Relaxed point defects in GaIn4Na5Mg10Te20 (Pmn21)

Each is one defect in a periodic cell, named by the atoms that it adds and removes. Nearby atoms may have rearranged, and its site needn't be the most stable one. Unless it was free, the lattice is the bulk crystal's, which may come from another functional.

One In vacancy (Ga4In15Mg40Na20Te80, charge -1), loosely relaxed in r2SCAN+rVV10:
159
Lattice="0 7.8857 -7.5256 0 7.8857 7.5256 47.4054 0 0" pbc="T T T"
Te 23.598 6.383 -4.951
Te 4.798 6.252 -4.692
Te 33.074 6.274 -4.693
Te 42.704 6.262 -4.699
Te 14.352 6.372 -4.733
Te 2.205 10.518 -4.704
Te 7.384 10.494 -4.698
Te 30.445 10.513 -4.725
Te 35.596 10.509 -4.704
Te 40.194 10.511 -4.701
Te 45.332 10.538 -4.715
Te 12.026 10.415 -4.631
Te 25.792 10.387 -4.64
Te 9.6 6.531 -4.467
Te 28.278 6.531 -4.48
Te 37.888 6.565 -4.487
Te 0.053 6.784 -4.488
Te 19.024 6.834 -4.359
Mg 16.841 5.317 -3.875
Mg 21.195 5.294 -3.931
Mg 25.842 5.238 -3.779
Mg 45.166 5.29 -3.754
Na 22.799 9.071 -3.753
Na 4.813 9.162 -3.801
Na 14.955 9.202 -3.834
Na 32.99 9.175 -3.807
Na 42.768 9.163 -3.793
Ga 0.066 9.337 -3.759
Mg 7.246 5.211 -3.741
Mg 12.025 5.221 -3.748
Mg 30.632 5.221 -3.748
Mg 35.492 5.244 -3.741
Mg 40.263 5.241 -3.746
Mg 2.356 5.279 -3.746
In 9.696 9.231 -3.698
In 28.144 9.231 -3.73
In 37.887 9.269 -3.722
Te 19.027 9.988 -1.319
Te 18.992 1.24 -1.163
Te 0.053 1.634 -1.125
Te 16.642 5.292 -1.069
Te 21.481 5.265 -1.11
Te 0.052 9.518 -1.124
Te 16.555 13.103 -1.098
Te 21.554 13.09 -1.089
Te 2.509 5.232 -0.951
Te 12.06 5.232 -0.958
Te 25.745 5.225 -0.97
Te 40.411 5.245 -0.95
Te 44.986 5.247 -0.955
Na 19.068 7.092 -0.951
Te 7.073 13.1 -0.95
Te 30.778 13.128 -0.953
Te 44.985 13.132 -0.956
Te 25.74 13.162 -0.962
Te 9.624 1.593 -0.918
Te 28.245 1.625 -0.946
Te 37.886 1.615 -0.928
Te 7.087 5.221 -0.944
Te 30.771 5.242 -0.949
Te 35.358 5.231 -0.949
Te 9.618 9.505 -0.906
Te 28.258 9.519 -0.942
Te 37.887 9.501 -0.927
Te 2.508 13.12 -0.949
Te 35.356 13.119 -0.947
Te 40.411 13.132 -0.95
Te 12.075 13.161 -0.936
Te 23.579 8.952 -0.781
Te 14.378 9.174 -0.808
Te 23.537 1.188 -0.712
Te 4.814 1.303 -0.703
Te 33.065 1.305 -0.716
Te 42.7 1.32 -0.718
Te 4.809 9.181 -0.72
Te 33.073 9.183 -0.736
Te 42.699 9.204 -0.719
Te 14.42 1.407 -0.614
Mg 16.887 2.718 -0.171
Mg 21.156 2.668 -0.223
Ga 23.572 6.401 -0.07
Ga 23.564 14.383 -0.064
Mg 2.438 2.621 0.007
Mg 7.221 2.615 0.043
Mg 30.656 2.628 0.018
Mg 35.433 2.624 0.024
Mg 40.313 2.638 0.031
Mg 45.095 2.634 0.002
In 4.812 6.476 0.034
In 14.382 6.483 -0.027
In 33.051 6.478 0.032
In 42.698 6.499 0.032
Na 9.602 6.638 0.004
Na 28.218 6.646 -0.015
Na 37.877 6.618 -0.02
Na 0.06 6.711 -0.014
Mg 2.439 10.505 0.002
Mg 7.202 10.499 0.049
Mg 12.088 10.539 0.008
Mg 16.771 10.514 0.026
Mg 21.277 10.475 0.037
Mg 25.78 10.514 -0.028
Mg 30.675 10.512 0.015
Mg 35.431 10.508 0.019
Mg 40.314 10.524 0.03
Mg 45.093 10.519 0.002
In 4.81 14.365 0.038
In 14.405 14.434 0
In 33.052 14.369 0.036
In 42.698 14.385 0.032
Na 9.583 14.505 0.021
Na 28.234 14.527 0.004
Na 37.876 14.504 -0.023
Na 0.056 14.598 -0.015
Mg 25.8 2.63 0.075
Mg 12.04 2.667 0.095
Na 19.056 14.228 0.234
Te 20.405 2.866 2.51
Te 18.984 6.823 2.46
Te 17.599 2.81 2.553
Te 23.531 6.047 2.553
Te 14.395 6.105 2.756
Te 4.805 6.234 2.829
Te 33.063 6.244 2.828
Te 42.704 6.262 2.827
Te 2.204 10.522 2.819
Te 7.33 10.481 2.838
Te 11.959 10.478 2.819
Te 21.353 10.547 2.798
Te 25.925 10.5 2.784
Te 30.536 10.498 2.805
Te 35.599 10.513 2.818
Te 40.196 10.51 2.824
Te 45.33 10.537 2.811
Te 16.641 10.584 2.788
Te 9.62 6.551 3.049
Te 28.25 6.557 3.033
Te 37.886 6.567 3.041
Te 0.057 6.784 3.039
Mg 16.954 5.353 3.643
In 18.986 9.348 3.591
Mg 21.031 5.384 3.653
Na 42.768 9.163 3.734
Mg 25.885 5.145 3.767
Mg 7.267 5.22 3.779
Mg 11.987 5.16 3.811
Mg 30.6 5.231 3.772
Mg 35.492 5.239 3.786
Mg 40.261 5.242 3.78
Mg 2.358 5.275 3.78
Mg 45.168 5.291 3.77
Na 23.577 8.823 3.784
Na 4.78 9.129 3.754
Na 33.042 9.129 3.75
Ga 0.066 9.34 3.765
In 9.668 9.263 3.808
In 28.201 9.274 3.782
In 37.888 9.273 3.801
Na 14.393 8.932 3.885

One interstitial Te atom (Ga4In16Mg40Na20Te81, charge -1, atomic moments summing to 0.6 μB), loosely relaxed in r2SCAN+rVV10:
161
Lattice="0 7.8857 -7.5256 0 7.8857 7.5256 47.4054 0 0" pbc="T T T"
Te 5.937 7.744 -5.359
Te 2.11 10.496 -4.959
Te 23.735 6.274 -4.861
Te 42.668 6.242 -4.694
Te 14.35 6.394 -4.735
Te 26.156 10.521 -4.695
Te 30.693 10.51 -4.669
Te 35.664 10.485 -4.667
Te 40.217 10.464 -4.676
Te 45.238 10.469 -4.734
Te 11.865 10.64 -4.728
Te 16.772 10.585 -4.731
Te 21.321 10.562 -4.696
Te 33.174 6.251 -4.641
Te 37.924 6.527 -4.458
Te 19.054 6.621 -4.49
Te 47.345 6.806 -4.49
Te 9.659 6.623 -4.373
Te 28.424 6.558 -4.449
Mg 6.974 5.484 -4.059
Mg 2.142 5.2 -3.78
Mg 45.117 5.235 -3.769
Na 42.765 9.093 -3.754
Na 14.283 9.206 -3.751
Ga 0.034 9.379 -3.806
In 9.553 9.363 -3.838
Mg 26.057 5.235 -3.721
Mg 30.77 5.219 -3.679
Mg 35.588 5.2 -3.691
Mg 40.295 5.182 -3.719
Mg 11.995 5.315 -3.727
Mg 16.684 5.302 -3.724
Mg 21.378 5.271 -3.732
Na 23.722 9.058 -3.723
Na 33.175 9.109 -3.71
In 37.948 9.219 -3.679
In 19.022 9.315 -3.723
In 28.417 9.253 -3.689
Na 4.816 10.028 -3.612
Te 4.643 1.433 -1.357
Te 6.884 5.255 -1.254
Te 6.968 13.118 -1.271
Te 2.487 13.223 -1.312
Te 47.328 1.447 -1.173
Te 0.127 9.719 -1.197
Te 9.498 1.594 -1.046
Te 44.976 5.167 -0.975
Te 2.323 5.291 -1.018
Te 9.483 9.596 -1.039
Te 44.967 13.096 -0.965
Te 16.472 13.169 -0.953
Te 37.918 1.545 -0.894
Te 19.003 1.632 -0.925
Te 28.402 1.586 -0.899
Te 21.583 5.229 -0.925
Te 25.83 5.21 -0.921
Te 30.86 5.219 -0.891
Te 35.423 5.191 -0.904
Te 40.408 5.181 -0.937
Te 12.009 5.265 -0.946
Te 16.543 5.311 -0.938
Te 37.935 9.436 -0.888
Te 19 9.535 -0.93
Te 28.403 9.474 -0.898
Te 21.572 13.126 -0.919
Te 25.821 13.095 -0.925
Te 30.859 13.105 -0.89
Te 35.419 13.076 -0.906
Te 40.415 13.055 -0.927
Te 11.819 13.298 -0.947
Te 23.704 1.081 -0.697
Te 33.159 1.261 -0.679
Te 42.67 1.265 -0.699
Te 14.235 1.37 -0.738
Te 23.702 8.964 -0.698
Te 33.164 9.148 -0.68
Te 42.715 9.117 -0.726
Te 4.719 9.237 -0.681
Te 14.231 9.244 -0.736
Na 9.382 6.662 -0.374
Mg 2.34 2.595 -0.281
Mg 6.966 2.608 -0.285
In 4.773 14.564 -0.252
Na 47.34 6.903 -0.22
In 4.688 6.476 -0.129
Mg 21.426 2.599 0.044
Mg 25.966 2.583 0.044
Mg 45.085 2.562 0.001
Mg 11.838 2.67 0.02
Mg 16.573 2.701 0.006
Ga 23.703 6.418 0.032
In 42.716 6.419 0.036
Na 28.338 6.607 0.042
Na 37.939 6.573 0.034
Na 19.06 6.657 0.003
Mg 21.427 10.492 0.039
Mg 25.965 10.468 0.043
Mg 40.383 10.454 0.048
Mg 45.102 10.48 -0.024
Mg 7.084 10.631 -0.031
Mg 16.562 10.571 0.017
Mg 11.858 10.656 -0.043
Ga 23.699 14.306 0.032
In 42.705 14.336 0.042
Na 0.112 14.442 0.013
In 14.167 14.44 -0.002
Na 19.001 14.512 -0.019
Na 28.33 14.487 0.034
Na 37.936 14.453 0.029
Mg 30.816 2.611 0.068
Mg 35.525 2.59 0.075
Mg 40.339 2.591 0.058
In 33.156 6.453 0.091
In 14.234 6.553 0.067
Mg 30.819 10.496 0.068
Mg 35.534 10.476 0.07
Mg 2.501 10.818 0.083
In 33.155 14.339 0.092
Na 9.142 14.605 0.185
Te 4.355 12.729 2.164
Te 7.487 2.962 2.489
Te 4.685 6.269 2.65
Te 23.728 6.277 2.665
Te 9.607 6.749 2.728
Te 11.938 10.648 2.739
Te 7.433 10.672 2.722
Te 42.656 6.218 2.828
Te 47.219 6.693 2.82
Te 1.839 10.442 2.794
Te 26.158 10.523 2.83
Te 40.216 10.463 2.839
Te 45.117 10.505 2.779
Te 16.779 10.591 2.805
Te 21.32 10.556 2.827
Te 14.266 6.342 2.855
Te 33.171 6.25 2.883
Te 30.694 10.509 2.857
Te 35.657 10.489 2.852
Na 4.692 9.333 3.025
Te 37.917 6.533 3.07
Te 19.026 6.612 3.053
Te 28.421 6.556 3.083
Mg 2.173 5.279 3.466
Mg 7.245 5.508 3.535
Ga 47.196 9.176 3.717
In 9.652 9.374 3.682
Mg 26.05 5.234 3.802
Mg 30.769 5.219 3.848
Mg 35.584 5.199 3.833
Mg 40.278 5.182 3.818
Mg 45.088 5.186 3.763
Mg 16.647 5.286 3.8
Mg 21.366 5.275 3.798
Mg 11.785 5.353 3.772
Na 23.723 9.062 3.805
Na 33.176 9.106 3.817
Na 42.717 9.067 3.804
Na 14.302 9.187 3.774
In 37.943 9.229 3.838
In 19.025 9.311 3.809
In 28.417 9.253 3.837

One interstitial Na atom (Ga4In16Mg40Na21Te80, charge +1), relaxed in r2SCAN+rVV10:
161
Lattice="0 7.8857 -7.5256 0 7.8857 7.5256 47.4054 0 0" pbc="T T T"
Te 23.684 6.308 -4.894
Te 2.105 10.561 -4.754
Te 16.728 10.568 -4.826
Te 21.254 10.559 -4.814
Te 45.272 10.559 -4.756
Te 4.691 6.285 -4.732
Te 14.23 6.333 -4.693
Te 33.164 6.288 -4.718
Te 42.697 6.286 -4.733
Te 7.148 10.528 -4.724
Te 11.709 10.53 -4.721
Te 26.146 10.541 -4.724
Te 30.687 10.537 -4.742
Te 35.679 10.542 -4.738
Te 40.239 10.528 -4.73
Te 9.453 6.581 -4.512
Te 28.406 6.572 -4.505
Te 37.936 6.59 -4.523
Te 47.392 6.811 -4.536
Te 18.987 6.584 -4.41
Mg 7.074 5.244 -3.751
Mg 40.292 5.247 -3.766
Mg 2.24 5.3 -3.79
Mg 11.792 5.267 -3.77
Mg 26.055 5.265 -3.793
Mg 35.596 5.254 -3.767
Mg 45.125 5.296 -3.783
Na 23.726 9.102 -3.77
Na 4.592 9.157 -3.802
Na 14.205 9.199 -3.763
Na 33.202 9.151 -3.793
Na 42.767 9.157 -3.801
In 18.985 9.291 -3.764
Ga 47.386 9.355 -3.799
Mg 30.787 5.24 -3.74
Mg 16.596 5.27 -3.699
Mg 21.382 5.265 -3.725
In 9.407 9.272 -3.738
In 28.441 9.266 -3.745
In 37.961 9.282 -3.746
Te 47.391 1.61 -1.167
Te 47.393 9.495 -1.167
Te 28.424 1.612 -0.965
Te 37.937 1.597 -0.955
Te 2.428 5.234 -1.002
Te 6.981 5.237 -0.97
Te 12.017 5.225 -0.981
Te 25.751 5.213 -0.985
Te 35.421 5.229 -0.98
Te 40.416 5.239 -0.982
Te 44.959 5.234 -0.999
Te 30.861 5.254 -0.958
Te 28.41 9.468 -0.954
Te 37.936 9.48 -0.955
Te 18.99 9.843 -1.029
Te 2.426 13.117 -1.001
Te 6.979 13.124 -0.975
Te 11.948 13.069 -0.956
Te 25.837 13.069 -0.953
Te 30.858 13.131 -0.963
Te 35.426 13.115 -0.979
Te 40.415 13.124 -0.982
Te 44.96 13.12 -1
Te 9.422 1.591 -0.949
Te 18.998 1.553 -0.944
Te 16.611 5.225 -0.887
Te 21.478 5.188 -0.898
Te 9.442 9.461 -0.946
Te 16.508 13.176 -0.925
Te 21.583 13.153 -0.94
Te 23.823 1.045 -0.802
Te 4.68 1.301 -0.759
Te 14.099 1.264 -0.818
Te 33.177 1.292 -0.756
Te 42.691 1.304 -0.761
Te 4.688 9.191 -0.76
Te 33.171 9.186 -0.76
Te 42.691 9.191 -0.76
Te 23.667 8.938 -0.738
Te 14.24 9.15 -0.721
Na 19.064 7.022 -0.256
Mg 16.428 2.52 -0.133
Mg 21.576 2.462 -0.116
Mg 2.308 2.635 -0.024
Mg 6.999 2.642 0.01
Mg 11.78 2.648 0.03
Mg 26.048 2.615 0.025
Mg 30.857 2.647 -0.008
Mg 35.54 2.633 0.007
Mg 40.347 2.644 0.007
Mg 45.047 2.635 -0.031
Ga 23.663 6.396 0.022
In 4.685 6.497 0.004
In 33.166 6.495 0.018
In 42.691 6.498 0.003
Na 9.473 6.597 -0.031
Na 28.326 6.587 -0.045
Na 37.93 6.618 -0.031
Na 47.385 6.704 -0.037
Mg 25.998 10.436 0
Mg 2.311 10.519 -0.023
Mg 7.017 10.527 0.005
Mg 11.829 10.472 0.03
Mg 21.5 10.531 0.021
Mg 30.841 10.526 -0.005
Mg 35.538 10.519 0.005
Mg 40.346 10.529 0.007
Mg 45.048 10.52 -0.032
Mg 16.498 10.577 0.045
Ga 23.748 14.294 -0.006
In 4.682 14.378 0.003
In 14.179 14.367 0.032
In 33.164 14.37 0.016
In 42.692 14.382 0.002
Na 9.453 14.506 -0.026
Na 28.368 14.515 -0.024
Na 37.932 14.507 -0.031
Na 47.385 14.59 -0.037
In 14.257 6.457 0.07
Na 19.05 14.45 0.072
Na 19.005 4.134 1.088
Te 23.695 6.233 2.642
Te 14.213 6.241 2.848
Te 4.689 6.285 2.794
Te 33.165 6.285 2.808
Te 42.697 6.287 2.792
Te 7.14 10.527 2.799
Te 11.707 10.549 2.803
Te 21.291 10.547 2.816
Te 26.136 10.549 2.777
Te 30.691 10.532 2.784
Te 35.676 10.543 2.787
Te 40.239 10.527 2.795
Te 2.107 10.561 2.774
Te 16.691 10.555 2.836
Te 45.272 10.559 2.769
Te 9.445 6.595 3.006
Te 18.985 6.613 2.977
Te 28.404 6.589 3.008
Te 37.935 6.591 3.003
Te 47.392 6.813 2.989
Mg 2.238 5.299 3.736
Mg 45.125 5.297 3.741
Na 23.756 9.029 3.69
Na 14.165 9.116 3.671
Na 33.207 9.145 3.738
Na 4.589 9.155 3.727
Na 42.767 9.158 3.724
Ga 47.385 9.356 3.726
Mg 7.074 5.248 3.77
Mg 11.743 5.238 3.783
Mg 30.779 5.249 3.779
Mg 40.292 5.249 3.76
Mg 16.611 5.273 3.826
Mg 21.367 5.28 3.8
Mg 26.092 5.252 3.768
Mg 35.597 5.253 3.76
In 9.406 9.288 3.787
In 18.994 9.333 3.768
In 28.429 9.285 3.77
In 37.959 9.283 3.779

One interstitial Mg atom (Ga4In16Mg41Na20Te80, charge +2), relaxed in r2SCAN+rVV10:
161
Lattice="0 7.8857 -7.5256 0 7.8857 7.5256 47.4054 0 0" pbc="T T T"
Te 23.645 6.334 -4.86
Te 2.11 10.56 -4.761
Te 45.277 10.559 -4.769
Te 4.701 6.287 -4.735
Te 33.156 6.292 -4.726
Te 42.695 6.286 -4.748
Te 7.168 10.522 -4.721
Te 11.714 10.539 -4.671
Te 26.139 10.547 -4.699
Te 30.667 10.547 -4.748
Te 35.669 10.544 -4.744
Te 40.233 10.53 -4.745
Te 14.283 6.372 -4.637
Te 9.471 6.57 -4.468
Te 28.389 6.569 -4.496
Te 37.932 6.591 -4.531
Te 47.395 6.812 -4.55
Te 18.996 6.579 -4.347
Mg 40.295 5.247 -3.776
Mg 2.23 5.299 -3.803
Mg 11.807 5.272 -3.781
Mg 26.051 5.273 -3.817
Mg 35.604 5.256 -3.779
Mg 45.119 5.297 -3.793
Na 4.582 9.159 -3.802
Na 23.677 9.172 -3.847
Na 33.205 9.155 -3.803
Na 42.765 9.157 -3.818
Na 14.265 9.286 -3.839
In 37.961 9.282 -3.758
Ga 47.382 9.353 -3.809
Mg 7.05 5.238 -3.723
Mg 21.389 5.245 -3.674
Mg 30.805 5.241 -3.73
In 9.392 9.26 -3.701
In 18.997 9.269 -3.687
In 28.458 9.258 -3.734
Mg 16.609 5.259 -3.642
Te 47.393 1.618 -1.18
Te 47.394 9.496 -1.178
Te 18.989 1.56 -0.96
Te 28.423 1.616 -0.973
Te 37.932 1.598 -0.97
Te 2.445 5.231 -1.012
Te 12.119 5.191 -0.989
Te 25.644 5.169 -1.009
Te 35.411 5.23 -0.991
Te 40.415 5.235 -0.995
Te 44.958 5.232 -1.011
Te 30.848 5.263 -0.955
Te 37.928 9.48 -0.969
Te 18.987 9.909 -0.993
Te 2.432 13.118 -1.01
Te 6.992 13.118 -0.976
Te 30.84 13.138 -0.968
Te 35.416 13.117 -0.988
Te 40.41 13.12 -0.995
Te 44.961 13.118 -1.012
Te 9.429 1.59 -0.946
Te 6.999 5.24 -0.949
Te 9.446 9.436 -0.912
Te 28.404 9.437 -0.946
Te 25.818 13.032 -0.931
Te 11.951 13.062 -0.914
Te 16.531 13.197 -0.899
Te 21.553 13.158 -0.913
Te 23.867 1.006 -0.764
Te 14.047 1.23 -0.767
Te 4.685 1.296 -0.76
Te 33.174 1.295 -0.766
Te 42.688 1.301 -0.777
Te 21.383 5.126 -0.811
Te 16.708 5.174 -0.798
Te 23.626 8.906 -0.792
Te 14.27 9.139 -0.772
Te 4.693 9.19 -0.761
Te 33.165 9.191 -0.768
Te 42.686 9.19 -0.778
Na 19.079 7.09 -0.34
Mg 16.377 2.447 -0.196
Mg 21.617 2.384 -0.183
Na 28.288 6.537 -0.08
Na 9.517 6.554 -0.058
Na 47.383 6.701 -0.058
Na 47.378 14.598 -0.053
Mg 2.299 2.635 -0.028
Mg 6.981 2.641 0.009
Mg 35.552 2.636 0.005
Mg 40.35 2.641 -0.007
Mg 45.039 2.634 -0.044
Mg 30.881 2.657 -0.019
In 4.679 6.5 0.008
In 33.174 6.503 0.012
In 42.69 6.498 -0.01
Na 37.936 6.619 -0.043
Mg 26.006 10.39 -0.006
Mg 2.299 10.52 -0.028
Mg 6.998 10.527 0.009
Mg 11.817 10.45 0.035
Mg 21.537 10.537 0.04
Mg 30.854 10.533 -0.018
Mg 35.549 10.522 0.003
Mg 40.346 10.527 -0.007
Mg 45.042 10.519 -0.045
Ga 23.75 14.256 0.023
In 4.676 14.373 0
In 33.167 14.373 0.009
In 42.689 14.379 -0.012
Na 9.413 14.509 0.026
Na 28.373 14.518 -0.018
Na 37.936 14.509 -0.037
Mg 26.095 2.615 0.066
Mg 11.728 2.657 0.094
Ga 23.635 6.397 0.064
In 14.277 6.479 0.119
Mg 16.458 10.599 0.061
In 14.172 14.336 0.082
Na 19.049 14.457 0.144
Mg 19 4.109 0.998
Te 16.89 2.788 2.605
Te 21.108 2.784 2.607
Te 23.703 6.248 2.672
Te 4.696 6.278 2.796
Te 33.161 6.285 2.8
Te 42.695 6.287 2.779
Te 7.151 10.531 2.804
Te 21.321 10.534 2.843
Te 30.685 10.541 2.776
Te 35.671 10.546 2.779
Te 40.234 10.529 2.78
Te 2.113 10.56 2.764
Te 11.735 10.553 2.802
Te 26.115 10.557 2.763
Te 45.276 10.561 2.756
Te 14.22 6.233 2.884
Te 18.994 6.575 2.911
Te 16.65 10.549 2.864
Te 9.461 6.605 2.992
Te 28.399 6.603 2.984
Te 37.933 6.594 2.991
Te 47.393 6.814 2.975
Mg 40.294 5.248 3.749
Mg 2.223 5.297 3.724
Mg 35.611 5.253 3.75
Mg 45.12 5.297 3.73
Na 4.579 9.149 3.727
Na 14.115 9.089 3.736
Na 33.222 9.143 3.73
Na 42.766 9.158 3.71
In 18.987 9.353 3.704
Ga 47.382 9.356 3.714
Mg 7.067 5.247 3.774
Mg 11.705 5.244 3.821
Mg 21.393 5.339 3.84
Mg 26.14 5.253 3.789
Mg 30.794 5.259 3.781
Na 23.808 9.031 3.753
In 9.404 9.295 3.785
In 28.437 9.297 3.757
In 37.963 9.285 3.766
Mg 16.613 5.334 3.864

One interstitial Mg atom (Ga4In16Mg41Na20Te80, charge +1, atomic moments summing to 0.5 μB), relaxed in r2SCAN+rVV10:
161
Lattice="0 7.8857 -7.5256 0 7.8857 7.5256 47.4054 0 0" pbc="T T T"
Te 23.677 6.345 -4.895
Te 16.764 10.549 -4.807
Te 21.224 10.543 -4.815
Te 2.106 10.561 -4.76
Te 45.276 10.557 -4.768
Te 4.694 6.285 -4.731
Te 33.16 6.289 -4.721
Te 42.695 6.286 -4.748
Te 14.244 6.37 -4.67
Te 7.15 10.523 -4.716
Te 30.69 10.534 -4.736
Te 35.678 10.55 -4.747
Te 40.237 10.53 -4.744
Te 11.686 10.561 -4.712
Te 26.16 10.557 -4.734
Te 9.462 6.577 -4.479
Te 28.4 6.57 -4.501
Te 37.931 6.593 -4.531
Te 47.394 6.807 -4.547
Te 18.991 6.551 -4.333
Mg 2.243 5.298 -3.795
Mg 11.82 5.271 -3.763
Mg 26.034 5.274 -3.806
Mg 35.591 5.259 -3.772
Mg 40.289 5.25 -3.781
Mg 45.123 5.296 -3.797
Na 23.744 9.121 -3.76
Na 4.591 9.158 -3.799
Na 14.172 9.233 -3.769
Na 33.209 9.152 -3.794
Na 42.767 9.158 -3.816
In 37.958 9.286 -3.758
Ga 47.388 9.351 -3.809
Mg 7.077 5.243 -3.741
Mg 16.582 5.234 -3.665
Mg 21.41 5.232 -3.702
Mg 30.781 5.24 -3.739
In 18.994 9.24 -3.679
In 9.409 9.271 -3.717
In 28.437 9.264 -3.744
Te 47.391 1.616 -1.178
Te 47.393 9.496 -1.176
Te 28.437 1.601 -0.962
Te 37.933 1.599 -0.969
Te 2.434 5.233 -1.006
Te 6.986 5.239 -0.959
Te 12.052 5.23 -0.971
Te 25.715 5.209 -0.999
Te 30.854 5.249 -0.956
Te 35.416 5.233 -0.985
Te 40.412 5.24 -0.997
Te 44.956 5.233 -1.012
Te 28.407 9.454 -0.954
Te 37.929 9.482 -0.967
Te 18.994 9.846 -0.978
Te 25.809 13.04 -0.951
Te 2.429 13.117 -1.003
Te 6.99 13.125 -0.972
Te 30.847 13.129 -0.962
Te 35.417 13.118 -0.984
Te 40.411 13.124 -0.997
Te 44.957 13.118 -1.013
Te 9.416 1.585 -0.944
Te 9.445 9.46 -0.928
Te 11.971 13.061 -0.933
Te 16.573 13.246 -0.93
Te 21.528 13.204 -0.948
Te 23.863 1.027 -0.824
Te 14.052 1.239 -0.82
Te 4.682 1.299 -0.757
Te 33.178 1.292 -0.759
Te 42.686 1.306 -0.775
Te 18.998 1.767 -0.804
Te 16.616 5.173 -0.827
Te 21.471 5.154 -0.846
Te 4.693 9.192 -0.757
Te 33.165 9.187 -0.761
Te 42.686 9.193 -0.774
Te 23.653 8.941 -0.737
Te 14.26 9.161 -0.734
Na 19.054 6.985 -0.375
Mg 21.648 2.442 -0.096
Mg 16.354 2.48 -0.094
Na 28.291 6.566 -0.059
Na 47.386 6.702 -0.053
Na 47.382 14.593 -0.053
Mg 2.311 2.634 -0.03
Mg 7.002 2.64 0.016
Mg 26.062 2.62 0.017
Mg 30.859 2.644 -0.002
Mg 35.537 2.636 -0.002
Mg 40.343 2.645 -0.007
Mg 45.044 2.634 -0.043
Mg 11.764 2.66 0.044
Ga 23.647 6.406 0.047
In 4.689 6.498 0.006
In 33.155 6.496 0.015
In 42.688 6.499 -0.011
Na 9.497 6.59 -0.037
Na 37.927 6.619 -0.039
Mg 25.991 10.414 0.007
Mg 2.314 10.517 -0.032
Mg 7.022 10.529 0.012
Mg 11.847 10.46 0.031
Mg 30.83 10.523 -0.007
Mg 35.531 10.521 -0.003
Mg 40.34 10.529 -0.007
Mg 45.046 10.518 -0.044
Mg 21.512 10.583 0.043
Ga 23.724 14.285 -0.011
In 4.69 14.374 0.003
In 33.152 14.37 0.014
In 42.688 14.382 -0.012
Na 9.465 14.498 0.012
Na 28.338 14.496 -0.023
Na 37.929 14.506 -0.039
In 14.28 6.482 0.101
Mg 16.495 10.643 0.056
In 14.21 14.352 0.052
Na 19.065 14.617 0.154
Mg 18.995 3.983 1.135
Te 23.7 6.244 2.662
Te 18.993 6.369 2.728
Te 4.693 6.28 2.796
Te 33.162 6.288 2.805
Te 42.695 6.286 2.779
Te 7.137 10.53 2.803
Te 30.698 10.535 2.782
Te 35.675 10.549 2.778
Te 40.237 10.53 2.781
Te 2.11 10.56 2.764
Te 11.705 10.555 2.805
Te 16.666 10.584 2.812
Te 21.3 10.576 2.798
Te 26.147 10.553 2.781
Te 45.277 10.558 2.757
Te 14.222 6.252 2.876
Te 9.451 6.603 3.007
Te 28.407 6.591 3.001
Te 37.931 6.594 2.995
Te 47.395 6.81 2.979
Mg 2.241 5.298 3.734
Mg 40.289 5.25 3.745
Mg 45.125 5.296 3.728
Na 14.183 9.147 3.66
Na 23.731 9.069 3.666
Na 33.211 9.148 3.735
Na 4.59 9.151 3.727
Na 42.768 9.158 3.708
Ga 47.389 9.353 3.716
Mg 7.086 5.247 3.77
Mg 30.776 5.248 3.78
Mg 11.752 5.263 3.808
Mg 16.632 5.269 3.818
Mg 21.363 5.271 3.787
Mg 26.094 5.261 3.776
Mg 35.592 5.259 3.754
In 18.984 9.232 3.763
In 9.41 9.295 3.788
In 28.434 9.286 3.77
In 37.956 9.288 3.766
